Relaxed surfaces of AlPd4Cu5 (P4/mmm)

Miller indices refer to the conventional cell with roughly a = 3.0 Å, c = 14.5 Å. A slab's termination, or an adsorbate's site, needn't be the most stable one. Unless it was free, the lattice is the bulk crystal's, which may come from another functional.

A (110) slab (4 Al, 20 Cu and 16 Pd atoms), relaxed in RPBE:
40
Lattice="4.3517 0 0 0 14.6572 0 0 0 20.8075" pbc="T T F"
Al 0 0 7.101
Pd 2.176 1.431 7.187
Cu 0 3.014 7.155
Pd 2.176 4.543 7.193
Cu 0 6.011 7.155
Cu 2.176 7.329 7.206
Cu 0 8.646 7.155
Pd 2.176 10.114 7.193
Cu 0 11.643 7.155
Pd 2.176 13.226 7.187
Al 2.176 0 9.298
Pd 0 1.464 9.344
Cu 2.176 3.036 9.288
Pd 0 4.486 9.302
Cu 0 7.329 9.308
Pd 0 10.171 9.302
Cu 2.176 11.621 9.288
Pd 0 13.193 9.344
Cu 2.176 5.995 9.351
Cu 2.176 8.662 9.351
Al 0 0 11.51
Pd 2.176 1.464 11.464
Cu 0 3.036 11.519
Pd 2.176 4.486 11.505
Cu 0 5.995 11.457
Cu 2.176 7.329 11.5
Cu 0 8.662 11.457
Pd 2.176 10.171 11.505
Cu 0 11.621 11.519
Pd 2.176 13.193 11.464
Pd 0 1.431 13.62
Pd 0 4.543 13.615
Cu 0 7.329 13.601
Pd 0 10.114 13.615
Pd 0 13.226 13.62
Al 2.176 0 13.706
Cu 2.176 3.014 13.652
Cu 2.176 6.011 13.653
Cu 2.176 8.646 13.653
Cu 2.176 11.643 13.652

A (110) slab with CO added as an adsorbate (8 Al, 1 C, 40 Cu, 1 O and 32 Pd atoms), relaxed in RPBE with the first 40 atoms held:
82
Lattice="8.7034 0 0 0 14.6572 0 0 0 20.8075" pbc="T T F"
Al 0 0 5.851
Al 4.352 0 5.851
Pd 2.176 1.431 5.937
Pd 6.528 1.431 5.937
Cu 0 3.014 5.905
Cu 4.352 3.014 5.905
Pd 2.176 4.543 5.943
Pd 6.528 4.543 5.943
Cu 0 6.011 5.905
Cu 4.352 6.011 5.905
Cu 0 8.646 5.905
Cu 4.352 8.646 5.905
Pd 2.176 10.114 5.943
Pd 6.528 10.114 5.943
Cu 0 11.643 5.905
Cu 4.352 11.643 5.905
Pd 2.176 13.226 5.937
Pd 6.528 13.226 5.937
Cu 2.176 7.329 5.956
Cu 6.528 7.329 5.956
Al 2.176 0 8.048
Al 6.528 0 8.048
Cu 2.176 3.036 8.038
Cu 6.528 3.036 8.038
Cu 2.176 11.621 8.038
Cu 6.528 11.621 8.038
Pd 0 1.464 8.094
Pd 4.352 1.464 8.094
Pd 0 4.486 8.052
Pd 4.352 4.486 8.052
Cu 2.176 5.995 8.101
Cu 6.528 5.995 8.101
Cu 0 7.329 8.058
Cu 4.352 7.329 8.058
Cu 2.176 8.662 8.101
Cu 6.528 8.662 8.101
Pd 0 10.171 8.052
Pd 4.352 10.171 8.052
Pd 0 13.193 8.094
Pd 4.352 13.193 8.094
Pd 2.207 1.464 10.213
Pd 6.578 1.464 10.214
Cu 0.062 5.961 10.248
Cu 4.415 6 10.206
Cu 2.235 7.328 10.24
Cu 6.603 7.329 10.24
Cu 0.064 8.662 10.2
Cu 4.415 8.662 10.205
Pd 2.22 13.194 10.214
Pd 6.566 13.194 10.214
Al 4.392 0.001 10.253
Cu 4.402 3.035 10.264
Cu 0.051 3.073 10.298
Pd 2.228 4.486 10.257
Pd 6.585 4.486 10.257
Pd 2.23 10.175 10.255
Pd 6.584 10.175 10.255
Cu 0.052 11.625 10.26
Cu 4.403 11.62 10.261
Al 0.041 14.646 10.257
Cu 0.048 7.36 12.348
Pd 0.05 1.414 12.36
Pd 4.402 1.424 12.357
Cu 2.239 2.992 12.398
Cu 6.565 2.993 12.399
Pd 4.403 4.549 12.356
Cu 2.229 6.036 12.385
Cu 6.572 6.036 12.385
Cu 4.399 7.335 12.355
Cu 2.232 8.656 12.4
Cu 6.571 8.656 12.399
Pd 0.051 10.118 12.358
Pd 4.404 10.119 12.362
Cu 2.227 11.642 12.406
Cu 6.578 11.643 12.406
Pd 0.051 13.218 12.37
Pd 4.401 13.222 12.364
Al 2.227 14.65 12.454
Al 6.575 14.648 12.454
Pd 0.051 4.533 12.56
C 0.046 4.478 14.475
O 0.045 4.454 15.629

A (110) slab with CO added as an adsorbate (8 Al, 1 C, 40 Cu, 1 O and 32 Pd atoms), relaxed in RPBE with the first 40 atoms held:
82
Lattice="8.7034 0 0 0 14.6572 0 0 0 20.8075" pbc="T T F"
Al 0 0 5.851
Al 4.352 0 5.851
Pd 2.176 1.431 5.937
Pd 6.528 1.431 5.937
Cu 0 3.014 5.905
Cu 4.352 3.014 5.905
Pd 2.176 4.543 5.943
Pd 6.528 4.543 5.943
Cu 0 6.011 5.905
Cu 4.352 6.011 5.905
Cu 0 8.646 5.905
Cu 4.352 8.646 5.905
Pd 2.176 10.114 5.943
Pd 6.528 10.114 5.943
Cu 0 11.643 5.905
Cu 4.352 11.643 5.905
Pd 2.176 13.226 5.937
Pd 6.528 13.226 5.937
Cu 2.176 7.329 5.956
Cu 6.528 7.329 5.956
Al 2.176 0 8.048
Al 6.528 0 8.048
Cu 2.176 3.036 8.038
Cu 6.528 3.036 8.038
Cu 2.176 11.621 8.038
Cu 6.528 11.621 8.038
Pd 0 1.464 8.094
Pd 4.352 1.464 8.094
Pd 0 4.486 8.052
Pd 4.352 4.486 8.052
Cu 2.176 5.995 8.101
Cu 6.528 5.995 8.101
Cu 0 7.329 8.058
Cu 4.352 7.329 8.058
Cu 2.176 8.662 8.101
Cu 6.528 8.662 8.101
Pd 0 10.171 8.052
Pd 4.352 10.171 8.052
Pd 0 13.193 8.094
Pd 4.352 13.193 8.094
Pd 2.106 1.469 10.225
Pd 6.481 1.458 10.221
Cu 8.63 3.039 10.242
Cu 4.282 6.002 10.202
Cu 8.647 5.978 10.243
Cu 2.106 7.332 10.237
Cu 6.464 7.328 10.241
Cu 4.284 8.661 10.207
Cu 8.634 8.661 10.207
Pd 2.113 13.195 10.208
Pd 6.462 13.194 10.212
Al 4.288 0 10.253
Al 8.643 0.016 10.259
Cu 4.295 3.034 10.27
Pd 2.115 4.475 10.252
Pd 6.466 4.493 10.259
Pd 2.103 10.172 10.256
Pd 6.457 10.172 10.256
Cu 4.283 11.619 10.26
Cu 8.634 11.624 10.277
Pd 4.19 1.422 12.357
Cu 6.306 3.012 12.4
Pd 4.178 4.562 12.357
Cu 1.983 6.026 12.378
Cu 6.355 6.02 12.394
Cu 4.171 7.331 12.355
Cu 8.52 7.335 12.361
Cu 2.003 8.648 12.4
Cu 6.348 8.648 12.402
Pd 4.189 10.12 12.362
Pd 8.541 10.107 12.37
Cu 6.386 11.649 12.399
Cu 2.009 11.653 12.398
Pd 4.219 13.219 12.362
Pd 8.564 13.278 12.361
Al 2.042 14.642 12.443
Al 6.379 0.004 12.456
Pd 8.542 1.51 12.477
Cu 2.024 3.036 12.476
Pd 8.516 4.471 12.468
C 0.429 3.126 13.891
O 0.481 3.106 15.068
